Relaxed structures from a DFT study of Sb on Si's site next to Se on Si's site in Si (Fd-3m)

They can include metastable forms and reference structures, such as a clean host or a free molecule. Learned potentials proposed many of the starting structures, and made any amorphous part.

A periodic cell (SbSeSi214, net moment 1 μB), relaxed in HSE06:
216
Lattice="16.3327 0 0 0 0 16.3327 0 -16.3327 0" pbc="T T T"
Si 0.68 -15.653 0.68
Si 6.125 -15.651 0.679
Si 11.565 -15.654 0.686
Si 3.403 -12.93 0.672
Si 8.846 -12.931 0.682
Si 14.293 -12.924 0.685
Si 0.681 -10.208 0.679
Si 6.123 -10.209 0.68
Si 11.566 -10.213 0.684
Si 3.401 -7.487 0.682
Si 8.844 -7.489 0.684
Si 14.287 -7.499 0.693
Si 0.679 -4.768 0.686
Si 6.12 -4.767 0.684
Si 11.561 -4.772 0.693
Si 3.409 -2.04 0.685
Si 8.834 -2.045 0.693
Si 14.288 -2.045 0.687
Si 4.766 -14.287 2.035
Si 10.207 -14.29 2.043
Si 15.654 -14.289 2.04
Si 2.046 -11.567 2.035
Si 7.486 -11.569 2.041
Si 12.931 -11.568 2.044
Si 4.764 -8.847 2.041
Si 10.207 -8.849 2.043
Si 15.656 -8.845 2.04
Si 2.043 -6.126 2.043
Si 7.484 -6.126 2.043
Si 12.929 -6.131 2.049
Si 4.764 -3.402 2.044
Si 10.202 -3.404 2.049
Si 15.652 -3.404 2.045
Si 2.044 -0.679 2.04
Si 7.487 -0.677 2.04
Si 12.928 -0.68 2.045
Si 8.848 -15.651 3.403
Si 3.409 -15.648 3.393
Si 14.291 -15.65 3.4
Si 0.685 -12.924 3.393
Si 6.126 -12.929 3.401
Si 11.569 -12.933 3.402
Si 3.404 -10.207 3.401
Si 8.847 -10.209 3.404
Si 14.29 -10.193 3.388
Si 0.681 -7.484 3.403
Si 6.123 -7.486 3.404
Si 11.566 -7.489 3.407
Si 3.4 -4.764 3.402
Si 8.843 -4.767 3.407
Si 14.291 -4.766 3.403
Si 0.683 -2.041 3.4
Si 6.14 -2.043 3.388
Si 11.567 -2.042 3.403
Si 15.662 -11.536 4.73
Si 4.797 -0.67 4.73
Si 2.047 -14.286 4.752
Si 7.493 -14.287 4.762
Si 12.935 -14.288 4.762
Si 4.765 -11.568 4.762
Si 10.212 -11.569 4.763
Si 2.046 -8.84 4.762
Si 7.486 -8.847 4.763
Si 12.931 -8.85 4.763
Si 4.764 -6.12 4.763
Si 10.206 -6.127 4.765
Si 15.654 -6.123 4.764
Si 2.045 -3.398 4.762
Si 7.483 -3.402 4.763
Si 12.927 -3.406 4.76
Si 10.21 -0.678 4.764
Si 15.658 -0.674 4.758
Si 11.578 -15.652 6.131
Si 0.689 -15.644 6.113
Si 6.135 -15.647 6.119
Si 3.404 -12.929 6.124
Si 8.855 -12.93 6.124
Si 14.292 -12.878 6.072
Si 0.685 -10.198 6.119
Si 6.126 -10.207 6.124
Si 11.569 -10.207 6.127
Si 3.403 -7.478 6.124
Si 8.846 -7.487 6.126
Si 14.293 -7.49 6.119
Si 0.68 -4.755 6.131
Si 6.125 -4.764 6.127
Si 11.568 -4.765 6.125
Si 3.455 -2.041 6.072
Si 8.843 -2.04 6.119
Si 14.291 -2.041 6.111
Si 15.659 -14.215 7.41
Si 2.118 -0.673 7.409
Si 4.775 -14.286 7.481
Si 10.214 -14.294 7.489
Si 2.047 -11.558 7.481
Si 7.493 -11.567 7.481
Si 12.935 -11.567 7.482
Si 4.766 -8.84 7.481
Si 10.206 -8.848 7.485
Si 15.654 -8.845 7.484
Si 2.038 -6.119 7.489
Si 7.485 -6.126 7.485
Si 12.926 -6.139 7.477
Si 4.765 -3.398 7.482
Si 10.194 -3.407 7.477
Si 15.621 -3.409 7.486
Si 7.488 -0.679 7.484
Si 12.923 -0.712 7.486
Si 14.199 -15.5 8.695
Si 0.833 -2.133 8.695
Si 8.847 -15.653 8.847
Si 3.414 -15.644 8.838
Si 0.689 -12.919 8.838
Si 6.135 -12.924 8.842
Si 11.578 -12.936 8.847
Si 3.409 -10.198 8.842
Si 8.848 -10.208 8.846
Si 14.292 -10.205 8.844
Si 0.68 -7.485 8.847
Si 6.125 -7.484 8.846
Si 11.565 -7.491 8.848
Si 3.397 -4.755 8.847
Si 8.842 -4.768 8.848
Si 14.274 -4.785 8.848
Si 11.547 -2.059 8.848
Si 6.127 -2.041 8.844
Se 16.24 -0.092 9.62
Si 7.488 -14.289 10.206
Si 12.923 -14.292 10.239
Si 2.118 -14.215 10.201
Si 10.21 -11.569 10.206
Si 15.658 -11.563 10.202
Si 4.797 -11.536 10.198
Si 12.928 -8.85 10.208
Si 2.044 -8.845 10.206
Si 7.487 -8.845 10.204
Si 4.763 -6.123 10.206
Si 10.183 -6.15 10.209
Si 15.648 -6.13 10.212
Si 12.831 -3.502 10.182
Si 2.041 -3.409 10.239
Si 7.483 -3.404 10.208
Si 4.77 -0.674 10.202
Si 10.202 -0.685 10.212
Sb 14.378 -1.955 11.482
Si 11.547 -15.653 11.586
Si 6.127 -15.65 11.569
Si 3.455 -12.878 11.568
Si 8.843 -12.924 11.567
Si 14.292 -12.916 11.568
Si 0.683 -10.205 11.569
Si 6.14 -10.193 11.57
Si 11.567 -10.209 11.57
Si 3.409 -7.49 11.567
Si 8.834 -7.499 11.573
Si 14.288 -7.493 11.572
Si 0.679 -4.785 11.586
Si 6.124 -4.766 11.569
Si 11.522 -4.811 11.591
Si 3.417 -2.041 11.568
Si 8.84 -2.045 11.572
Si 0.833 -15.5 11.661
Si 4.765 -14.288 12.925
Si 10.194 -14.282 12.934
Si 15.621 -14.292 12.937
Si 2.045 -11.567 12.925
Si 7.483 -11.568 12.929
Si 12.927 -11.566 12.933
Si 10.202 -8.854 12.931
Si 15.652 -8.85 12.932
Si 4.764 -8.85 12.929
Si 2.051 -6.139 12.934
Si 7.479 -6.131 12.931
Si 12.922 -6.144 12.938
Si 4.767 -3.406 12.933
Si 10.189 -3.411 12.938
Si 2.041 -0.712 12.937
Si 7.483 -0.68 12.932
Si 15.678 -3.501 13.029
Si 12.831 -0.654 13.029
Si 3.397 -15.652 14.282
Si 8.842 -15.654 14.295
Si 14.274 -15.653 14.313
Si 0.68 -12.936 14.282
Si 6.125 -12.933 14.291
Si 11.568 -12.931 14.292
Si 3.4 -10.207 14.291
Si 8.843 -10.213 14.294
Si 14.291 -10.209 14.293
Si 0.679 -7.491 14.295
Si 6.12 -7.489 14.294
Si 11.561 -7.499 14.299
Si 3.402 -4.765 14.292
Si 8.834 -4.772 14.299
Si 14.27 -4.811 14.338
Si 0.679 -2.059 14.313
Si 11.522 -2.063 14.338
Si 6.124 -2.042 14.293
Si 2.038 -14.294 15.646
Si 4.764 -11.569 15.648
Si 4.763 -0.679 15.65
Si 7.485 -14.29 15.654
Si 12.926 -14.282 15.666
Si 10.206 -11.571 15.654
Si 15.654 -11.569 15.65
Si 12.929 -8.854 15.658
Si 2.043 -8.848 15.654
Si 7.484 -8.849 15.653
Si 4.762 -6.127 15.654
Si 10.204 -6.129 15.656
Si 15.651 -6.15 15.677
Si 2.051 -3.407 15.666
Si 7.479 -3.404 15.658
Si 12.922 -3.411 15.671
Si 10.183 -0.682 15.677
Si 15.648 -0.685 15.658

A periodic cell (SbSeSi214, charge +1), relaxed in HSE06:
216
Lattice="16.3327 0 0 0 0 16.3327 0 -16.3327 0" pbc="T T T"
Si 6.127 -15.653 0.682
Si 11.563 -15.65 0.688
Si 0.681 -15.65 0.682
Si 3.404 -12.929 0.68
Si 8.846 -12.929 0.682
Si 14.289 -12.924 0.688
Si 0.684 -10.21 0.679
Si 6.126 -10.209 0.679
Si 11.568 -10.207 0.682
Si 3.408 -7.489 0.672
Si 8.848 -7.488 0.679
Si 14.292 -7.488 0.682
Si 0.682 -4.767 0.677
Si 6.128 -4.77 0.672
Si 11.568 -4.765 0.68
Si 3.406 -2.044 0.677
Si 8.849 -2.045 0.679
Si 14.289 -2.042 0.682
Si 4.764 -14.289 2.038
Si 10.205 -14.288 2.046
Si 15.652 -14.29 2.042
Si 2.044 -11.574 2.043
Si 7.486 -11.569 2.041
Si 12.927 -11.566 2.046
Si 15.651 -8.862 2.027
Si 4.766 -8.85 2.039
Si 10.208 -8.847 2.041
Si 2.047 -6.132 2.03
Si 7.489 -6.127 2.039
Si 12.928 -6.125 2.038
Si 4.771 -3.408 2.03
Si 10.213 -3.405 2.043
Si 15.652 -3.407 2.035
Si 2.046 -0.68 2.035
Si 7.5 -0.679 2.027
Si 12.929 -0.68 2.042
Si 3.408 -15.656 3.396
Si 8.846 -15.653 3.401
Si 14.286 -15.647 3.4
Si 0.681 -12.937 3.406
Si 6.127 -12.934 3.4
Si 11.567 -12.928 3.403
Si 3.408 -10.216 3.399
Si 8.848 -10.209 3.401
Si 14.292 -10.207 3.401
Si 0.693 -7.52 3.368
Si 6.128 -7.49 3.399
Si 11.573 -7.488 3.4
Si 3.412 -4.773 3.386
Si 8.855 -4.77 3.399
Si 14.295 -4.769 3.396
Si 6.159 -2.054 3.368
Si 0.689 -2.05 3.388
Si 11.575 -2.042 3.407
Si 15.648 -6.183 4.705
Si 2.051 -3.412 4.74
Si 4.822 -0.676 4.705
Si 15.657 -0.685 4.741
Si 2.048 -14.301 4.771
Si 7.489 -14.289 4.764
Si 12.927 -14.288 4.764
Si 4.767 -11.577 4.76
Si 10.207 -11.568 4.764
Si 15.653 -11.566 4.758
Si 2.047 -8.859 4.756
Si 12.928 -8.85 4.764
Si 7.489 -8.85 4.761
Si 4.768 -6.129 4.759
Si 10.216 -6.128 4.76
Si 7.498 -3.408 4.756
Si 12.94 -3.409 4.771
Si 10.205 -0.682 4.758
Si 0.692 -4.848 6.041
Si 3.487 -2.053 6.041
Si 6.131 -15.656 6.119
Si 0.64 -15.647 6.127
Si 11.555 -15.646 6.115
Si 3.401 -12.932 6.127
Si 8.847 -12.929 6.123
Si 14.285 -12.916 6.115
Si 0.682 -10.211 6.121
Si 6.128 -10.216 6.119
Si 11.568 -10.208 6.123
Si 3.412 -7.502 6.115
Si 8.855 -7.49 6.119
Si 14.295 -7.493 6.119
Si 6.141 -4.773 6.115
Si 11.571 -4.762 6.127
Si 8.85 -2.044 6.121
Si 14.286 -2.001 6.127
Si 15.585 -3.538 7.351
Si 2.176 -0.613 7.351
Si 4.756 -14.301 7.48
Si 10.203 -14.286 7.488
Si 15.632 -14.266 7.491
Si 2.041 -11.57 7.486
Si 7.485 -11.574 7.484
Si 12.925 -11.565 7.488
Si 4.771 -8.859 7.48
Si 15.652 -8.853 7.481
Si 10.213 -8.846 7.484
Si 2.051 -6.148 7.476
Si 7.498 -6.132 7.48
Si 12.94 -6.118 7.48
Si 4.787 -3.412 7.476
Si 10.208 -3.402 7.486
Si 7.492 -0.68 7.481
Si 12.905 -0.66 7.491
Se 1.319 -2.681 8.208
Si 8.845 -15.65 8.846
Si 14.193 -15.554 8.825
Si 6.121 -12.937 8.846
Si 11.545 -12.906 8.849
Si 3.406 -10.211 8.845
Si 8.849 -10.21 8.843
Si 14.289 -10.206 8.846
Si 0.689 -7.501 8.839
Si 6.159 -7.52 8.834
Si 11.575 -7.482 8.846
Si 3.487 -4.848 8.835
Si 8.85 -4.767 8.845
Si 6.14 -2.05 8.839
Si 3.4 -15.647 8.887
Si 0.676 -12.922 8.851
Si 14.286 -4.761 8.888
Si 11.561 -2.037 8.851
Sb 15.746 -0.774 10.114
Si 2.036 -14.266 10.228
Si 7.485 -14.29 10.208
Si 12.882 -14.243 10.233
Si 4.769 -11.566 10.207
Si 10.195 -11.557 10.212
Si 15.648 -11.562 10.212
Si 2.046 -8.853 10.208
Si 7.5 -8.862 10.209
Si 12.929 -8.846 10.208
Si 4.822 -6.183 10.212
Si 10.205 -6.13 10.207
Si 15.657 -6.148 10.203
Si 7.492 -3.407 10.208
Si 12.905 -3.397 10.228
Si 4.786 -0.685 10.203
Si 10.2 -0.676 10.212
Si 2.176 -3.538 10.275
Si 6.128 -15.647 11.574
Si 11.549 -15.643 11.579
Si 3.412 -12.916 11.575
Si 8.84 -12.924 11.571
Si 14.281 -12.91 11.578
Si 0.681 -10.206 11.571
Si 6.127 -10.207 11.568
Si 11.563 -10.201 11.571
Si 3.408 -7.493 11.565
Si 8.846 -7.488 11.568
Si 14.286 -7.489 11.574
Si 0.64 -4.761 11.574
Si 6.131 -4.769 11.565
Si 11.554 -4.773 11.575
Si 3.4 -2.001 11.574
Si 8.845 -2.042 11.571
Si 0.702 -15.554 11.667
Si 14.193 -2.063 11.667
Si 4.763 -14.288 12.933
Si 10.194 -14.283 12.939
Si 2.039 -11.565 12.935
Si 7.482 -11.566 12.933
Si 12.921 -11.556 12.939
Si 4.764 -8.85 12.932
Si 10.205 -8.843 12.933
Si 15.652 -8.846 12.931
Si 2.047 -6.118 12.92
Si 7.489 -6.125 12.932
Si 12.927 -6.124 12.933
Si 4.756 -3.409 12.92
Si 10.203 -3.401 12.935
Si 7.485 -0.68 12.931
Si 15.627 -14.243 12.978
Si 15.632 -3.397 12.955
Si 2.036 -0.66 12.955
Si 12.882 -0.656 12.978
Si 8.84 -15.65 14.297
Si 3.412 -15.646 14.305
Si 14.281 -15.643 14.311
Si 0.679 -12.906 14.315
Si 6.124 -12.928 14.293
Si 11.564 -12.926 14.295
Si 3.404 -10.208 14.292
Si 8.846 -10.207 14.292
Si 14.289 -10.201 14.297
Si 0.681 -7.482 14.285
Si 6.127 -7.488 14.287
Si 11.567 -7.485 14.293
Si 3.401 -4.762 14.289
Si 8.847 -4.765 14.292
Si 14.285 -4.773 14.306
Si 0.676 -2.037 14.299
Si 6.121 -2.042 14.285
Si 11.545 -2.04 14.315
Si 2.044 -8.846 15.647
Si 4.767 -6.128 15.644
Si 7.485 -3.405 15.647
Si 2.039 -14.286 15.657
Si 7.482 -14.288 15.655
Si 12.921 -14.283 15.666
Si 4.763 -11.568 15.653
Si 10.205 -11.566 15.655
Si 15.648 -11.557 15.665
Si 7.486 -8.847 15.652
Si 12.927 -8.843 15.655
Si 10.207 -6.124 15.653
Si 15.653 -6.13 15.655
Si 2.041 -3.402 15.652
Si 12.925 -3.401 15.657
Si 4.769 -0.682 15.655
Si 10.195 -0.676 15.665
Si 15.648 -0.676 15.66

A periodic cell (SbSeSi214, charge +1), relaxed in HSE06:
216
Lattice="16.3327 0 0 0 0 16.3327 0 -16.3327 0" pbc="T T T"
Si 0.679 -15.653 0.68
Si 6.123 -15.651 0.676
Si 11.563 -15.655 0.685
Si 3.405 -12.927 0.673
Si 8.845 -12.931 0.682
Si 14.292 -12.925 0.684
Si 0.682 -10.21 0.676
Si 6.124 -10.208 0.681
Si 11.565 -10.213 0.684
Si 3.401 -7.487 0.682
Si 8.843 -7.489 0.684
Si 14.286 -7.499 0.693
Si 0.678 -4.77 0.685
Si 6.12 -4.767 0.684
Si 11.56 -4.773 0.694
Si 3.408 -2.041 0.684
Si 8.834 -2.046 0.693
Si 14.286 -2.046 0.688
Si 4.767 -14.286 2.034
Si 10.206 -14.29 2.042
Si 15.654 -14.288 2.039
Si 2.047 -11.566 2.034
Si 7.487 -11.568 2.041
Si 12.931 -11.568 2.043
Si 4.765 -8.846 2.041
Si 10.207 -8.849 2.043
Si 15.655 -8.846 2.04
Si 2.043 -6.127 2.042
Si 7.484 -6.126 2.043
Si 12.927 -6.131 2.049
Si 4.765 -3.402 2.043
Si 10.201 -3.405 2.049
Si 15.652 -3.406 2.044
Si 2.045 -0.679 2.039
Si 7.487 -0.677 2.04
Si 12.927 -0.681 2.044
Si 8.851 -15.651 3.404
Si 3.41 -15.647 3.391
Si 14.29 -15.648 3.397
Si 0.685 -12.923 3.391
Si 6.127 -12.928 3.4
Si 11.567 -12.931 3.399
Si 3.405 -10.206 3.4
Si 8.847 -10.208 3.403
Si 14.289 -10.194 3.388
Si 0.682 -7.482 3.404
Si 6.124 -7.486 3.403
Si 11.565 -7.49 3.407
Si 3.402 -4.766 3.399
Si 8.843 -4.767 3.407
Si 14.29 -4.765 3.403
Si 0.684 -2.042 3.397
Si 6.139 -2.043 3.388
Si 11.567 -2.042 3.403
Si 2.051 -14.282 4.748
Si 15.664 -11.535 4.73
Si 4.797 -0.668 4.73
Si 15.66 -0.673 4.749
Si 7.493 -14.286 4.76
Si 12.933 -14.286 4.757
Si 4.767 -11.566 4.76
Si 10.212 -11.567 4.761
Si 2.047 -8.839 4.76
Si 7.487 -8.846 4.762
Si 12.931 -8.849 4.762
Si 4.766 -6.121 4.761
Si 10.205 -6.128 4.765
Si 15.652 -6.119 4.768
Si 2.047 -3.4 4.757
Si 7.484 -3.402 4.762
Si 12.924 -3.409 4.761
Si 10.214 -0.681 4.768
Si 0.689 -15.643 6.102
Si 6.136 -15.647 6.117
Si 11.579 -15.647 6.132
Si 3.407 -12.926 6.121
Si 8.854 -12.927 6.122
Si 14.286 -12.872 6.067
Si 0.685 -10.197 6.117
Si 6.127 -10.206 6.123
Si 11.567 -10.205 6.125
Si 3.405 -7.478 6.122
Si 8.845 -7.487 6.126
Si 14.292 -7.489 6.119
Si 0.686 -4.754 6.132
Si 6.128 -4.766 6.125
Si 11.565 -4.767 6.126
Si 3.461 -2.047 6.067
Si 8.844 -2.041 6.119
Si 14.295 -2.037 6.102
Si 15.663 -14.208 7.402
Si 2.125 -0.669 7.402
Si 4.779 -14.282 7.476
Si 10.209 -14.294 7.488
Si 2.051 -11.553 7.476
Si 7.493 -11.566 7.48
Si 12.933 -11.563 7.48
Si 4.767 -8.839 7.48
Si 10.206 -8.847 7.484
Si 15.654 -8.844 7.482
Si 2.039 -6.124 7.488
Si 7.486 -6.127 7.484
Si 12.923 -6.14 7.477
Si 4.77 -3.4 7.48
Si 10.193 -3.41 7.477
Si 15.611 -3.408 7.489
Si 7.489 -0.679 7.482
Si 12.925 -0.722 7.489
Si 14.223 -15.518 8.712
Si 0.815 -2.109 8.712
Si 8.847 -15.653 8.848
Si 3.426 -15.643 8.838
Si 0.689 -12.907 8.838
Si 6.136 -12.923 8.842
Si 11.579 -12.938 8.841
Si 3.41 -10.197 8.842
Si 8.851 -10.21 8.845
Si 14.29 -10.202 8.843
Si 0.679 -7.486 8.848
Si 6.123 -7.482 8.845
Si 11.563 -7.491 8.849
Si 3.395 -4.754 8.841
Si 8.842 -4.77 8.849
Si 6.131 -2.042 8.843
Si 14.27 -4.789 8.852
Si 11.543 -2.062 8.852
Se 16.29 -0.043 9.57
Si 7.489 -14.288 10.206
Si 12.925 -14.294 10.249
Si 2.125 -14.208 10.197
Si 10.214 -11.574 10.208
Si 15.66 -11.555 10.2
Si 4.797 -11.535 10.195
Si 2.045 -8.844 10.206
Si 7.487 -8.846 10.205
Si 12.927 -8.849 10.208
Si 4.759 -6.119 10.208
Si 10.183 -6.15 10.21
Si 15.647 -6.133 10.213
Si 12.831 -3.501 10.186
Si 2.038 -3.408 10.249
Si 7.483 -3.406 10.208
Si 4.778 -0.673 10.2
Si 10.199 -0.686 10.213
Sb 14.383 -1.949 11.477
Si 11.543 -15.658 11.59
Si 6.131 -15.648 11.57
Si 0.815 -15.518 11.636
Si 3.461 -12.872 11.574
Si 8.844 -12.925 11.568
Si 14.295 -12.908 11.565
Si 0.684 -10.202 11.57
Si 6.139 -10.194 11.57
Si 11.567 -10.209 11.569
Si 3.408 -7.489 11.568
Si 8.834 -7.499 11.574
Si 14.286 -7.494 11.574
Si 0.675 -4.789 11.59
Si 6.124 -4.765 11.569
Si 11.521 -4.812 11.594
Si 3.425 -2.037 11.565
Si 8.839 -2.046 11.574
Si 4.77 -14.286 12.927
Si 10.193 -14.282 12.937
Si 15.611 -14.294 12.935
Si 2.047 -11.563 12.927
Si 7.484 -11.568 12.929
Si 12.924 -11.567 12.936
Si 10.201 -8.855 12.932
Si 4.765 -8.849 12.929
Si 15.652 -8.849 12.933
Si 2.05 -6.14 12.937
Si 7.478 -6.131 12.932
Si 12.92 -6.146 12.94
Si 4.766 -3.409 12.936
Si 10.187 -3.413 12.94
Si 2.038 -0.722 12.935
Si 7.483 -0.681 12.933
Si 15.674 -3.501 13.029
Si 12.831 -0.659 13.028
Si 8.842 -15.655 14.297
Si 14.27 -15.658 14.316
Si 3.395 -15.647 14.281
Si 0.686 -12.938 14.281
Si 6.128 -12.931 14.293
Si 11.565 -12.931 14.294
Si 3.402 -10.205 14.293
Si 8.843 -10.213 14.295
Si 14.29 -10.209 14.293
Si 0.678 -7.491 14.297
Si 6.12 -7.49 14.294
Si 11.56 -7.5 14.3
Si 3.402 -4.767 14.294
Si 8.833 -4.773 14.3
Si 14.266 -4.812 14.339
Si 0.675 -2.062 14.316
Si 11.521 -2.067 14.339
Si 6.124 -2.042 14.293
Si 4.766 -11.567 15.648
Si 15.652 -11.574 15.646
Si 4.759 -0.681 15.646
Si 2.039 -14.294 15.651
Si 7.485 -14.29 15.654
Si 12.923 -14.282 15.667
Si 10.205 -11.57 15.655
Si 12.927 -8.855 15.659
Si 2.043 -8.847 15.654
Si 7.484 -8.849 15.653
Si 4.762 -6.128 15.655
Si 10.203 -6.13 15.657
Si 15.65 -6.15 15.677
Si 2.05 -3.41 15.667
Si 7.478 -3.405 15.659
Si 12.92 -3.413 15.673
Si 10.183 -0.683 15.677
Si 15.647 -0.686 15.661
